Relaxed point defects in NiBa2KCl3 (P4/mmm)

Each is one defect in a periodic cell, named by the atoms that it adds and removes. Nearby atoms may have rearranged, and its site needn't be the most stable one. Unless it was free, the lattice is the bulk crystal's, which may come from another functional.

One Cl vacancy (Ba18Cl26K9Ni9), relaxed in r2SCAN+rVV10:
62
Lattice="0 -6.1869 -12.3141 -12.3739 0 6.157 -6.1869 18.5608 12.3141" pbc="T T T"
Cl -3.078 -3.093 -6.262
Ba -6.187 -3.093 -6.157
Ba -3.09 -0.009 -6.153
Cl -9.296 -3.094 -6.052
Ni -6.188 0.008 -6.138
Cl -6.108 -3.076 -3.095
Cl -9.319 -0.103 -3.082
K -6.197 0.003 -3.068
Cl -3.085 0.017 -3.078
Cl -6.168 3.099 -3.038
K -6.187 6.181 -3.044
Ba -12.375 3.146 -0.116
Cl -9.285 3.088 -0.079
Ni -12.379 -0.167 -0.021
Ba -9.276 -0.007 0.003
Ni -6.187 0 0
Ba -3.098 0.007 -0.003
Ba -6.183 3.081 0.032
Ba -9.28 6.187 0
Ni -6.173 6.197 0.034
Ba -3.095 6.176 -0.002
Cl -3.072 3.092 0.103
Ba -6.186 9.228 0.116
Cl -9.276 9.286 0.079
Cl -12.378 3.084 2.919
K -12.373 6.193 3.044
Cl -12.393 9.275 3.038
K -12.374 0 3.079
Cl -9.289 -0.017 3.078
K -6.177 -0.003 3.068
Cl -6.266 3.076 3.095
Cl -3.054 6.044 3.08
Cl -9.282 6.149 3.077
K -6.174 6.149 3.103
Cl -15.467 6.187 3.079
K -6.186 12.257 3.103
Cl -9.242 12.477 3.082
Cl -6.156 9.237 3.165
Ba -12.371 3.094 5.896
Ni -12.373 6.024 6.135
Ba -9.278 6.176 6.148
Ba -12.376 9.326 6.09
Ni -12.372 12.366 6.138
Ni -12.369 0.167 6.178
Ba -6.185 9.234 6.224
Cl -15.467 9.28 6.232
Cl -9.28 9.28 6.157
Ba -15.47 12.383 6.153
Ba -9.283 12.385 6.166
Ni -6.188 12.537 6.179
Ba -6.19 15.467 6.418
Cl -12.404 9.324 9.149
K -12.375 6.304 9.211
K -12.387 12.412 9.211
Cl -9.279 12.412 9.237
Cl -15.507 12.516 9.234
Cl -6.183 15.477 9.395
Cl -15.468 9.281 12.239
Cl -15.489 15.469 12.211
Ba -15.466 12.385 12.316
Ni -12.388 12.364 12.28
Ba -12.378 15.48 12.282
